Relaxed surfaces of Mn3Ni3V4O16 (C2)

Miller indices refer to the conventional cell with roughly a = 6.1 Å, b = 11.6 Å, c = 8.4 Å, beta = 90.2°. A slab's termination, or an adsorbate's site, needn't be the most stable one. Unless it was free, the lattice is the bulk crystal's, which may come from another functional.

A (110) slab (6 Mn, 6 Ni, 32 O and 8 V atoms, net moment 22 μB), relaxed in r2SCAN+U with the first 22 atoms held:
52
Lattice="6.4916 0 0 0.0047 8.3787 0 0 0 26.3767" pbc="T T F"
V 0.219 1.134 11.185
Ni 3.518 8.369 11.192
O 3.347 2.058 11.284
O 1.473 0.01 11.805
O 1.501 4.175 11.827
Mn 1.492 6.273 11.812
O 6.124 2.123 12.434
V 2.767 3.087 12.512
Ni 5.954 4.179 12.488
O 6.006 6.235 12.661
O 4.047 8.155 13.127
O 4.062 3.998 13.193
O 2.059 2.135 13.716
V 5.299 7.223 13.846
Mn 2.15 8.366 13.915
O 1.935 6.22 13.955
Mn 0.035 2.083 14.548
O 0.055 4.181 14.548
O 0.025 8.346 14.54
O 4.662 6.242 15.081
Ni 4.501 4.176 15.166
V 1.331 5.268 15.214
O 2.188 6.536 7.197
O 0.332 8.313 7.948
O 4.743 5.996 8.543
V 1.639 7.339 8.453
Mn 5.012 7.979 8.57
O 3.04 0.11 9.072
Mn 2.785 2.077 9.264
O 2.884 4.043 9.284
O 1.07 6.217 9.698
V 4.153 5.169 9.843
O 0.818 2.165 9.941
Ni 0.928 4.245 9.878
O 5.512 4.316 10.526
O 5.412 0.216 10.563
O 3.51 6.307 10.969
O 4.506 2.09 15.369
O 2.639 4.352 15.853
O 2.513 0.151 15.962
O 0.713 6.336 16.412
Ni 0.583 0.049 16.511
V 3.894 1.024 16.574
O 0.428 2.012 16.657
Mn 5.231 6.261 17.102
O 5.141 8.236 17.123
O 4.98 4.284 17.302
Ni 3.025 3.835 17.72
O 3.356 1.948 17.834
V 6.412 3.148 17.913
O 1.269 4.105 18.347
O 5.922 2.354 19.196

A (100) slab (12 Mn, 12 Ni, 64 O and 16 V atoms, net moment 44 μB), relaxed in r2SCAN+U with the first 66 atoms held:
104
Lattice="8.3787 0 0 0 11.4644 0 0 0 29.5365" pbc="T T F"
O 0.014 0.029 11.696
Mn 6.277 0.013 11.696
V 1.138 1.428 11.738
O 4.363 2.825 11.735
V 5.276 4.289 11.729
Mn 2.091 5.745 11.747
O 4.188 5.728 11.739
O 8.353 5.761 11.747
V 7.23 7.16 11.705
O 4.004 8.557 11.709
O 8.161 8.604 11.658
V 3.092 10.021 11.715
O 4.18 11.461 11.704
O 0.206 2.872 11.785
O 2.126 1.36 13.117
O 6.304 4.352 13.085
O 6.249 7.143 13.095
O 2.139 10.08 13.11
Ni 4.182 1.486 13.245
Ni 8.371 4.247 13.245
Ni 4.182 7.244 13.245
Mn 8.371 9.91 13.245
O 6.238 1.36 13.373
O 2.06 4.352 13.405
O 2.115 7.143 13.395
O 6.225 10.08 13.38
O 8.158 2.872 14.705
Mn 6.273 5.745 14.742
O 0.011 5.761 14.743
Mn 2.087 0.013 14.794
O 8.35 0.029 14.794
V 7.226 1.428 14.752
O 4.001 2.825 14.755
V 3.088 4.289 14.761
O 4.176 5.728 14.751
V 1.134 7.16 14.784
O 0.203 8.604 14.832
O 4.36 8.557 14.781
V 5.272 10.021 14.775
O 4.184 11.461 14.786
O 6.245 1.41 16.141
O 6.3 10.084 16.132
O 2.136 4.348 16.156
O 2.122 7.093 16.163
Ni 4.178 1.512 16.292
Mn 8.368 4.178 16.292
Ni 4.178 7.218 16.292
Ni 8.368 9.979 16.292
O 2.112 1.41 16.442
O 6.221 4.348 16.427
O 6.234 7.093 16.42
O 2.057 10.084 16.451
O 0.007 0.029 17.79
Mn 6.27 0.013 17.789
V 1.13 1.428 17.831
O 4.356 2.825 17.828
V 5.268 4.289 17.822
Mn 2.083 5.745 17.841
O 4.181 5.728 17.832
O 8.346 5.761 17.84
V 7.223 7.16 17.799
O 3.997 8.557 17.802
O 8.154 8.604 17.751
V 3.085 10.021 17.808
O 4.172 11.461 17.797
O 0.199 2.872 17.879
O 6.57 1.453 7.332
O 5.982 9.99 7.345
V 7.383 1.411 8.689
V 5.187 10.025 8.713
Mn 2.098 0.014 8.792
O 4.05 0 8.8
O 8.359 2.849 8.786
O 4.236 8.561 8.823
O 0.148 11.436 8.769
O 6.243 1.399 10.07
O 6.336 10.083 10.074
Ni 4.275 1.388 10.22
Mn 8.038 4.078 10.19
Ni 4.501 7.421 10.224
Ni 8.299 10.089 10.202
O 6.086 4.344 10.298
O 6.359 7.061 10.308
O 2.185 1.471 10.399
O 2.009 10.008 10.406
O 6.351 4.276 19.13
O 6.175 7.204 19.138
O 2.001 1.329 19.229
O 2.274 10.077 19.239
Ni 3.859 1.688 19.313
Ni 0.061 4.357 19.334
Ni 4.085 7.12 19.317
Mn 0.322 9.81 19.347
O 2.024 4.351 19.463
O 2.117 7.131 19.466
O 4.125 2.829 20.713
O 4.311 5.733 20.736
Mn 6.262 5.746 20.745
V 3.173 4.293 20.824
O 8.212 5.704 20.768
V 0.978 7.144 20.847
O 0.002 8.581 20.75
O 2.379 4.257 22.191
O 1.79 7.186 22.204

A (13-1) slab (12 Mn, 12 Ni, 64 O and 16 V atoms, net moment 44 μB), relaxed in r2SCAN+U with the first 44 atoms held:
104
Lattice="10.3541 0 0 -4.9842 9.3574 0 0 0 28.114" pbc="T T F"
V -1.589 4.491 11.836
O 1.101 6.827 11.825
O 6.266 6.813 11.772
Ni 5.37 4.936 12.234
O 0.141 0.345 12.327
O 5.385 0.358 12.275
O 4.684 3.062 12.52
Mn 4.555 7.787 12.548
V 1.751 0.808 12.601
V 1.975 5.433 12.566
Mn -0.589 7.818 12.572
O -0.855 3.166 12.661
O -1.538 5.861 12.824
O 3.604 5.86 12.817
Ni 8.757 1.296 12.906
V 5.409 1.714 13.303
O -2.3 8.812 13.322
O 2.864 8.757 13.321
O 1.775 2.141 13.656
O 7.019 2.093 13.683
Mn -3.194 6.842 13.799
O 1.241 4.964 14.054
O 6.056 5.126 14.12
Ni 0.193 3.26 14.396
O 0.361 8.038 14.505
O 5.504 8.031 14.505
O -0.689 1.367 14.846
O 4.476 1.352 14.793
V 1.991 8.388 14.856
O 3.721 4.242 15.348
O -1.39 4.256 15.295
Ni -1.404 8.833 15.254
O -2.09 6.959 15.541
Mn 2.765 2.326 15.568
Mn 7.975 2.358 15.593
V 5.331 4.705 15.621
V -4.8 9.33 15.586
O 2.725 7.063 15.681
O 1.814 0.4 15.837
O 7.026 0.401 15.844
Ni 1.983 5.193 15.927
O 1.074 3.297 16.342
O 6.264 3.352 16.342
V -1.365 5.611 16.323
O 5.843 0.769 7.332
O 4.098 6.332 8.016
O 8.717 0.483 8.217
O 3.41 0.356 8.372
Mn 4.668 8.181 8.391
V 5.081 0.615 8.716
O 8.099 2.984 8.957
O 1.729 5.606 9.218
O 6.988 5.846 9.228
Ni 1.871 0.827 9.289
V 8.876 1.607 9.446
O -4.007 8.478 9.435
O 0.28 1.996 9.516
Mn 6.375 3.86 9.494
V 3.404 6.014 9.5
O 5.171 2.194 9.585
O 0.837 8.585 9.64
Mn 0.868 3.854 9.769
Ni 0.167 6.763 9.984
V -3.217 7.135 10.238
O 4.428 4.792 10.265
O -0.672 4.938 10.424
O 3.55 7.489 10.4
O -1.59 7.526 10.605
Mn 3.683 2.876 10.778
O 8.167 1.001 10.95
O 2.492 1.254 11.105
Ni 1.989 8.754 11.245
O 1.989 4.106 11.509
O 7.119 4.164 11.48
O 0.258 5.977 16.705
O 5.317 6.065 16.661
Mn 5.384 1.303 17
O 4.811 8.84 17.076
O -0.898 9.074 17.236
Ni 3.689 7.176 17.362
O -1.375 2.607 17.577
O 3.814 2.692 17.61
O -2.306 5.181 17.731
V 0.255 2.997 17.913
O 2.923 5.34 17.919
Ni 7.207 3.369 18.186
Mn 6.466 6.213 18.383
O 2.291 7.933 18.507
O 6.629 1.532 18.589
V 3.889 4.031 18.645
O 1.052 1.659 18.748
Mn 1.01 6.314 18.669
O -3.292 8.072 18.698
V -1.566 8.55 18.771
O 0.388 4.3 18.901
O 5.567 4.458 18.94
Ni -4.846 9.295 18.866
O -0.687 7.249 19.293
V 7.354 0.11 19.46
O 3.512 0.421 19.936
O 9.006 0.372 19.878
Ni 2.43 1.897 20.052
O 3.148 3.605 20.104
O 1.548 9.224 20.797

A (130) slab (12 Mn, 12 Ni, 64 O and 16 V atoms, net moment 44 μB), relaxed in r2SCAN+U with the first 50 atoms held:
104
Lattice="8.3787 0 0 -0.011 10.7888 0 0 0 29.0782" pbc="T T F"
O 2.13 0.149 11.712
Ni 4.186 0.325 11.674
V 5.272 5.692 11.732
O 6.242 0.367 11.849
O 0.007 9.028 12.086
O 4.172 9.017 12.118
Mn 6.27 9.019 12.099
O 6.3 6.875 12.399
V 7.23 1.571 12.524
Ni 8.368 6.954 12.573
O 2.057 7.145 12.568
O 4.36 4.919 12.975
O 0.203 4.987 12.962
O 6.249 2.739 13.277
Ni 4.182 2.92 13.271
V 3.085 8.261 13.343
O 2.115 2.993 13.437
Mn 2.091 0.855 13.745
O 8.353 0.863 13.731
O 4.188 0.839 13.755
O 2.132 9.474 14.034
V 1.134 4.179 14.16
Mn 8.364 9.498 14.25
O 6.217 9.703 14.178
O 8.154 7.46 14.513
O 3.997 7.478 14.58
O 2.122 5.312 14.95
Ni 4.178 5.487 14.912
V 5.276 0.065 14.969
O 6.234 5.529 15.086
O 0.011 3.401 15.323
Mn 6.273 3.392 15.337
O 4.176 3.39 15.355
O 6.304 1.248 15.636
Ni 8.371 1.327 15.81
O 2.06 1.518 15.806
V 7.223 6.733 15.761
O 0.195 10.149 16.199
O 4.352 10.081 16.212
O 6.241 7.901 16.514
Ni 4.175 8.082 16.509
V 3.088 2.634 16.58
O 2.108 8.155 16.674
Mn 2.083 6.017 16.983
O 4.181 6.001 16.992
O 8.346 6.025 16.969
O 2.136 3.847 17.272
O 6.221 4.076 17.415
V 1.127 9.342 17.397
Mn 8.368 3.872 17.487
O 6.065 10.334 7.398
O 4.107 1.346 7.584
O 8.366 7.675 8.063
Mn 7.522 9.465 8.257
V 5.243 0.625 8.429
O 6.729 5.547 8.44
O 6.476 1.894 8.925
Mn 5.827 3.821 8.936
O 3.873 3.833 8.974
V 7.4 6.891 9.179
O 1.785 2.058 9.311
Ni 8.327 1.614 9.438
O 6.304 8.179 9.737
O 0.209 10.479 9.676
O 4.507 10.465 9.787
V 2.874 3.08 10.088
Ni 4.308 8.538 10.119
O 2.209 8.593 10.19
O 0.08 6.419 10.54
Mn 2.195 6.429 10.582
O 4.224 6.542 10.615
O 1.923 4.403 10.723
O 6.222 4.536 10.91
V 1.188 9.755 10.913
Mn 8.29 4.331 11.064
O 3.877 2.309 11.339
O 8.135 2.306 11.263
O 3.981 1.823 17.816
O 8.011 1.856 17.762
Ni 4.102 10.621 18.061
V 5.328 5.282 18.195
O 2.103 10.486 18.212
O 0.017 8.527 18.484
O 4.252 8.616 18.542
Mn 6.362 8.598 18.505
O 6.027 10.617 18.465
O 6.393 6.427 18.89
Ni 0.115 6.527 18.963
V 7.04 1.134 19.054
O 2.072 6.92 19.183
O 0.422 4.615 19.396
O 4.386 4.551 19.47
Ni 4.16 2.597 19.618
O 6.006 2.216 19.83
V 3.19 8.041 19.878
Mn 1.663 0.358 20.186
O 8.08 0.432 20.162
O 2.316 2.304 20.151
V 1.245 3.684 20.7
O 2.524 9.37 20.654
O 4.199 7.213 20.964
Ni 3.817 5.411 21.107
O 0.142 3.059 21.651
O 2.245 4.714 21.668
